Relaxed structures: C2/m AlNbO4(001) on Fd-3m C(110)

2 cells of AlNbO4(001) on 5 of C(110), with [110] along [1-11]; the film is strained by +1.4% and −2.9% in the plane and +0.8% along its normal. The learned potential PET-MAD placed the film on the substrate, for up to three pairs of terminations. DFT then relaxed up to 6 Å on each side of the interface, with the rest of the substrate held and the rest of the film rigid, and the same atoms of each slab alone.

The interface (12 Al, 110 C, 10 H, 12 Nb and 48 O atoms), relaxed in r2SCAN+rVV10:
192
Lattice="-5.0329 3.5588 0 -2.5165 -7.1176 0 0 0 46.08" pbc="T T F"
H -2.518 -5.921 6.974
H -6.292 -3.867 6.975
H -3.775 -3.867 6.975
H -5.034 -2.362 6.974
H -2.518 -2.362 6.974
H -6.292 -0.309 6.975
H -3.775 -0.309 6.975
H -1.259 -0.309 6.975
H -5.034 1.197 6.974
H -2.518 1.197 6.974
C -5.033 -5.32 7.886
C -2.517 -5.32 7.886
C -3.775 -4.467 7.886
C -5.033 -1.761 7.886
C -2.517 -1.761 7.886
C -6.291 -0.909 7.886
C -3.775 -0.909 7.886
C -1.258 -0.909 7.886
C -5.033 1.797 7.886
C -3.775 2.65 7.886
C -2.517 -6.232 9.114
C -6.292 -3.556 9.114
C -3.775 -3.556 9.114
C -1.259 -3.556 9.114
C -5.033 -2.673 9.114
C -2.517 -2.673 9.114
C -3.775 0.003 9.114
C -1.259 0.003 9.114
C -5.033 0.886 9.114
C -2.517 0.886 9.114
C -2.516 -5.339 10.37
C -3.775 -4.449 10.37
C -5.033 -1.78 10.37
C -2.516 -1.78 10.37
C -6.292 -0.89 10.37
C -3.775 -0.89 10.37
C -1.259 -0.89 10.37
C -5.033 1.778 10.37
C -2.516 1.778 10.37
C -3.775 2.669 10.37
C -2.517 -6.228 11.624
C -6.291 -3.559 11.624
C -3.775 -3.559 11.624
C -1.258 -3.559 11.624
C -5.033 -2.669 11.624
C -2.517 -2.669 11.624
C -3.775 0 11.624
C -1.258 0 11.624
C -5.033 0.89 11.624
C -2.517 0.89 11.624
C -2.517 -5.338 12.883
C -3.775 -4.448 12.883
C -5.033 -1.779 12.883
C -2.517 -1.779 12.883
C -6.291 -0.89 12.883
C -3.775 -0.89 12.883
C -1.258 -0.89 12.883
C -5.033 1.779 12.883
C -2.517 1.779 12.883
C -3.775 2.669 12.883
C -2.517 -6.228 14.141
C -6.291 -3.559 14.141
C -3.775 -3.559 14.141
C -1.258 -3.559 14.141
C -5.033 -2.669 14.141
C -2.517 -2.669 14.141
C -3.775 0 14.141
C -1.258 0 14.141
C -5.033 0.89 14.141
C -2.517 0.89 14.141
C -2.517 -5.338 15.399
C -3.775 -4.448 15.399
C -5.033 -1.779 15.399
C -2.517 -1.779 15.399
C -6.291 -0.89 15.399
C -3.775 -0.89 15.399
C -1.258 -0.89 15.399
C -5.033 1.779 15.399
C -2.517 1.779 15.399
C -3.775 2.669 15.399
C -2.517 -6.228 16.657
C -6.291 -3.559 16.657
C -3.775 -3.559 16.657
C -1.258 -3.559 16.657
C -5.033 -2.669 16.657
C -2.517 -2.669 16.657
C -3.775 0 16.657
C -1.258 0 16.657
C -5.033 0.89 16.657
C -2.517 0.89 16.657
C -2.526 -5.337 17.912
C -3.775 -4.455 17.913
C -6.285 -4.445 17.908
C -5.037 -1.769 17.905
C -2.521 -1.777 17.922
C -6.295 -0.888 17.916
C -3.783 -0.889 17.911
C -1.26 -0.896 17.92
C -5.027 1.785 17.919
C -2.516 1.776 17.915
C -2.518 -6.275 19.19
C -6.295 -3.557 19.169
C -3.777 -3.539 19.211
C -1.252 -3.529 19.166
C -5.032 -2.693 19.194
C -2.511 -2.681 19.191
C -3.77 0.015 19.173
C -1.273 -0.012 19.189
C -5.027 0.887 19.187
C -2.527 0.883 19.182
C -5.015 -1.648 20.247
C -2.514 -5.235 20.26
C -3.772 -4.596 20.297
C -6.304 -4.407 20.392
C -2.532 -1.796 20.445
C -6.271 -0.928 20.384
C -3.753 -0.915 20.395
C -1.267 -0.922 20.446
C -5.003 1.823 20.408
C -2.551 1.796 20.424
O -2.6 -2.557 21.705
O -1.224 -0.189 21.687
O -4.901 1.217 21.731
Al -6.946 -3.754 22.316
Al -6.029 -0.249 22.327
Nb -2.955 0.607 22.429
O -6.241 -2.139 22.675
O -5.253 -4.448 22.767
Nb -4.341 -2.719 22.803
O -4.316 -0.748 22.958
O -1.364 -3.428 24.049
O -4.992 3.155 24.023
O -2.633 0.644 24.254
O -3.89 -2.929 24.482
O -6.069 -2.201 25.836
Nb -5.941 -0.234 25.769
Nb -4.653 3.263 25.783
O -4.753 1.31 25.969
Al -2.962 0.711 26.084
Al -4.26 -2.811 26.238
O -5.2 -4.482 26.383
O -3.952 -0.94 26.377
O -2.533 -3.365 26.532
O -1.272 0.185 26.469
O -5.765 -0.377 28.114
O -4.507 3.182 28.114
O -4.365 -2.777 28.156
O -3.107 0.782 28.156
Al -5.301 -4.451 28.369
Al -4.043 -0.892 28.369
O -3.491 -5.049 28.544
O -2.233 -1.49 28.544
Nb -2.392 -3.432 28.766
Nb -1.134 0.127 28.766
O -5.458 -4.39 30.203
O -4.2 -0.831 30.203
O -2.252 -3.469 30.555
O -0.994 0.09 30.555
Nb -5.315 -4.43 31.991
Nb -4.057 -0.872 31.991
O -4.222 -2.812 32.215
O -2.964 0.747 32.215
Al -2.406 -3.407 32.389
Al -1.148 0.152 32.389
O -3.348 -5.086 32.599
O -6.974 -3.921 32.645
O -2.089 -1.527 32.599
O -5.716 -0.362 32.645
O -5.161 -4.507 34.32
O -3.903 -0.948 34.32
O -2.519 -3.363 34.366
O -1.261 0.196 34.366
Al -3.449 -5.035 34.592
Al -2.191 -1.477 34.592
O -6.68 -2.09 34.734
O -5.422 1.468 34.734
Nb -6.839 -4.039 34.941
Nb -5.581 -0.48 34.941
O -3.599 -4.972 36.445
O -2.341 -1.413 36.445
O -6.69 -4.094 36.723
O -5.432 -0.535 36.723
Nb -3.458 -5.021 38.233
Nb -2.199 -1.462 38.233
Al -6.797 -4.04 38.514
Al -5.539 -0.481 38.514
O -2.345 -3.412 38.622
O -1.087 0.147 38.622
O -6.56 -2.132 38.757
O -5.301 1.427 38.757
O -5.103 -4.548 38.935
O -3.845 -0.989 38.935

The strained slab of C2/m AlNbO4(001) alone (12 Al, 12 Nb and 48 O atoms), relaxed in r2SCAN+rVV10:
72
Lattice="-5.0329 3.5588 0 -2.5165 -7.1176 0 0 0 30.24" pbc="T T F"
O -2.543 -3.346 6.563
O -1.285 0.213 6.562
O -6.12 -2.202 6.743
O -4.862 1.357 6.744
O -5.302 -4.482 6.879
O -4.044 -0.923 6.879
Al -5.879 -0.295 6.98
Al -4.621 3.264 6.98
Nb -4.19 -2.872 7.263
Nb -2.932 0.686 7.263
O -5.987 -0.24 8.778
O -4.729 3.318 8.778
O -4.048 -2.92 9.053
O -2.79 0.639 9.053
Nb -7.095 -3.856 10.558
Nb -5.836 -0.298 10.558
O -5.995 -2.243 10.763
O -4.737 1.316 10.763
Al -4.194 -2.857 10.899
Al -2.936 0.702 10.899
O -5.128 -4.529 11.128
O -3.869 -0.97 11.128
O -2.485 -3.386 11.19
O -1.227 0.173 11.19
O -6.96 -3.965 12.855
O -4.301 -2.806 12.897
O -5.701 -0.407 12.855
O -3.043 0.752 12.897
Al -5.238 -4.481 13.111
Al -3.98 -0.922 13.111
O -3.428 -5.078 13.285
O -2.17 -1.52 13.285
Nb -2.329 -3.462 13.507
Nb -1.071 0.097 13.507
O -5.395 -4.419 14.944
O -4.137 -0.861 14.944
O -2.188 -3.498 15.296
O -0.93 0.06 15.296
Nb -5.252 -4.46 16.732
Nb -3.994 -0.901 16.732
O -4.159 -2.842 16.956
O -2.9 0.717 16.956
Al -2.343 -3.436 17.13
Al -1.085 0.122 17.13
O -3.284 -5.116 17.341
O -2.026 -1.557 17.341
O -6.911 -3.951 17.387
O -5.653 -0.392 17.387
O -5.097 -4.537 19.062
O -2.456 -3.393 19.107
O -3.839 -0.978 19.062
O -1.198 0.166 19.107
Al -3.385 -5.065 19.333
Al -2.127 -1.506 19.333
O -6.617 -2.12 19.476
O -5.358 1.439 19.476
Nb -6.776 -4.068 19.682
Nb -5.517 -0.51 19.682
O -3.536 -5.002 21.186
O -2.278 -1.443 21.186
O -6.626 -4.124 21.464
O -5.368 -0.565 21.464
Nb -3.394 -5.051 22.975
Nb -2.136 -1.492 22.975
Al -6.734 -4.07 23.256
Al -5.475 -0.511 23.256
O -2.282 -3.441 23.364
O -1.024 0.118 23.364
O -6.496 -2.162 23.499
O -5.238 1.397 23.499
O -5.04 -4.578 23.677
O -3.781 -1.019 23.677
